Relaxed structures: Ti3Co2Ga3

In Ti3Co2Ga3, every Co atom was replaced by Fe or Ir. Each began in the structure of Ti3Co2Ga3, and the atoms and the lattice relaxed within its symmetry.

Ti3Co2Ga3 (P-62m), relaxed in BLYP (VASP):
{"group": "P-62m", "cell": {"a": 6.767, "c": 3.057}, "sites": [["Co", "2d", "1/3", "2/3", 0.5], ["Ga", "3g", 0, 0.7639, 0.5], ["Ti", "3f", 0, 0.4212, 0]]}

Ti3Co2Ga3 (P-62m), relaxed in BEEF-vdW (VASP):
{"group": "P-62m", "cell": {"a": 6.7, "c": 2.997}, "sites": [["Co", "2d", "1/3", "2/3", 0.5], ["Ga", "3g", 0, 0.7645, 0.5], ["Ti", "3f", 0, 0.4187, 0]]}

Ti3Co2Ga3 (P-62m), relaxed in HSEsol (our DFT code):
{"group": "P-62m", "cell": {"a": 6.627, "c": 2.878}, "sites": [["Co", "2d", "1/3", "2/3", 0.5], ["Ga", "3g", 0, 0.7654, 0.5], ["Ti", "3f", 0, 0.4181, 0]]}

Ti3Co2Ga3 (P-62m), relaxed in HSE06 (our DFT code):
{"group": "P-62m", "cell": {"a": 6.689, "c": 2.904}, "sites": [["Co", "2d", "1/3", "2/3", 0.5], ["Ga", "3g", 0, 0.7652, 0.5], ["Ti", "3f", 0, 0.4181, 0]]}

Ti3Co2Ga3 (P-62m), relaxed in LDA (SIESTA):
{"group": "P-62m", "cell": {"a": 6.536, "c": 2.936}, "sites": [["Co", "2d", "1/3", "2/3", 0.5], ["Ga", "3g", 0, 0.7648, 0.5], ["Ti", "3f", 0, 0.4194, 0]]}

Ti3Fe2Ga3 (P-62m), relaxed in PBEsol (our DFT code):
{"group": "P-62m", "cell": {"a": 6.602, "c": 2.959}, "sites": [["Fe", "2d", "1/3", "2/3", 0.5], ["Ga", "3g", 0, 0.7651, 0.5], ["Ti", "3f", 0, 0.4206, 0]]}

Ti3Fe2Ga3 (P-62m), relaxed in BEEF-vdW (VASP):
{"group": "P-62m", "cell": {"a": 6.705, "c": 2.996}, "sites": [["Fe", "2d", "1/3", "2/3", 0.5], ["Ga", "3g", 0, 0.7646, 0.5], ["Ti", "3f", 0, 0.4201, 0]]}

Ti3Fe2Ga3 (P-62m), relaxed in r2SCAN+rVV10 (our DFT code):
{"group": "P-62m", "cell": {"a": 6.619, "c": 2.969}, "sites": [["Fe", "2d", "1/3", "2/3", 0.5], ["Ga", "3g", 0, 0.7658, 0.5], ["Ti", "3f", 0, 0.4214, 0]]}

Ti3Fe2Ga3 (P-62m), relaxed in HSEsol (our DFT code):
{"group": "P-62m", "cell": {"a": 6.577, "c": 2.939}, "sites": [["Fe", "2d", "1/3", "2/3", 0.5], ["Ga", "3g", 0, 0.7671, 0.5], ["Ti", "3f", 0, 0.4235, 0]]}

Ti3Fe2Ga3 (P-62m), relaxed in HSE06 (our DFT code):
{"group": "P-62m", "cell": {"a": 6.641, "c": 2.965}, "sites": [["Fe", "2d", "1/3", "2/3", 0.5], ["Ga", "3g", 0, 0.767, 0.5], ["Ti", "3f", 0, 0.4236, 0]]}

Ti3Ir2Ga3 (P-62m), relaxed in BLYP (VASP):
{"group": "P-62m", "cell": {"a": 7.168, "c": 3.026}, "sites": [["Ga", "3g", 0, 0.7664, 0.5], ["Ir", "2d", "1/3", "2/3", 0.5], ["Ti", "3f", 0, 0.4015, 0]]}

Ti3Ir2Ga3 (P-62m), relaxed in BEEF-vdW (VASP):
{"group": "P-62m", "cell": {"a": 7.074, "c": 2.973}, "sites": [["Ga", "3g", 0, 0.7658, 0.5], ["Ir", "2d", "1/3", "2/3", 0.5], ["Ti", "3f", 0, 0.4002, 0]]}

Ti3Ir2Ga3 (P-62m), relaxed in r2SCAN+rVV10 (our DFT code):
{"group": "P-62m", "cell": {"a": 6.983, "c": 2.952}, "sites": [["Ga", "3g", 0, 0.7674, 0.5], ["Ir", "2d", "1/3", "2/3", 0.5], ["Ti", "3f", 0, 0.402, 0]]}

Ti3Ir2Ga3 (P-62m), relaxed in HSEsol (our DFT code):
{"group": "P-62m", "cell": {"a": 6.949, "c": 2.926}, "sites": [["Ga", "3g", 0, 0.7664, 0.5], ["Ir", "2d", "1/3", "2/3", 0.5], ["Ti", "3f", 0, 0.4047, 0]]}

Ti3Ir2Ga3 (P-62m), relaxed in HSE06 (our DFT code):
{"group": "P-62m", "cell": {"a": 7.005, "c": 2.949}, "sites": [["Ga", "3g", 0, 0.7664, 0.5], ["Ir", "2d", "1/3", "2/3", 0.5], ["Ti", "3f", 0, 0.4057, 0]]}

Ti3Ir2Ga3 (P-62m), relaxed in LDA (SIESTA):
{"group": "P-62m", "cell": {"a": 6.922, "c": 2.916}, "sites": [["Ga", "3g", 0, 0.7671, 0.5], ["Ir", "2d", "1/3", "2/3", 0.5], ["Ti", "3f", 0, 0.4008, 0]]}

Ti3Ir2Ga3 (P-62m), held on the lattice of Ti3Co2Ga3, relaxed in r2SCAN (our DFT code):
{"group": "P-62m", "cell": {"a": 6.639, "c": 2.967}, "sites": [["Ga", "3g", 0, 0.7715, 0.5], ["Ir", "2d", "1/3", "2/3", 0.5], ["Ti", "3f", 0, 0.3984, 0]]}

Ti3Ir2Ga3 (P-62m), held on the lattice of Ti3Co2Ga3, relaxed in PBEsol (our DFT code):
{"group": "P-62m", "cell": {"a": 6.595, "c": 2.96}, "sites": [["Ga", "3g", 0, 0.7708, 0.5], ["Ir", "2d", "1/3", "2/3", 0.5], ["Ti", "3f", 0, 0.3965, 0]]}

Ti3Ir2Ga3 (P-62m), held on the lattice of Ti3Co2Ga3, relaxed in BEEF-vdW (VASP):
{"group": "P-62m", "cell": {"a": 6.7, "c": 2.997}, "sites": [["Ga", "3g", 0, 0.7704, 0.5], ["Ir", "2d", "1/3", "2/3", 0.5], ["Ti", "3f", 0, 0.3968, 0]]}

Ti3Ir2Ga3 (P-62m), held on the lattice of Ti3Co2Ga3, relaxed in r2SCAN+rVV10 (our DFT code):
{"group": "P-62m", "cell": {"a": 6.622, "c": 2.955}, "sites": [["Ga", "3g", 0, 0.7716, 0.5], ["Ir", "2d", "1/3", "2/3", 0.5], ["Ti", "3f", 0, 0.3979, 0]]}

Ti3Ir2Ga3 (P-62m), held on the lattice of Ti3Co2Ga3, relaxed in HSEsol (our DFT code):
{"group": "P-62m", "cell": {"a": 6.628, "c": 2.876}, "sites": [["Ga", "3g", 0, 0.7705, 0.5], ["Ir", "2d", "1/3", "2/3", 0.5], ["Ti", "3f", 0, 0.3987, 0]]}

Ti3Ir2Ga3 (P-62m), held on the lattice of Ti3Co2Ga3, relaxed in HSE06 (our DFT code):
{"group": "P-62m", "cell": {"a": 6.691, "c": 2.902}, "sites": [["Ga", "3g", 0, 0.7703, 0.5], ["Ir", "2d", "1/3", "2/3", 0.5], ["Ti", "3f", 0, 0.3998, 0]]}
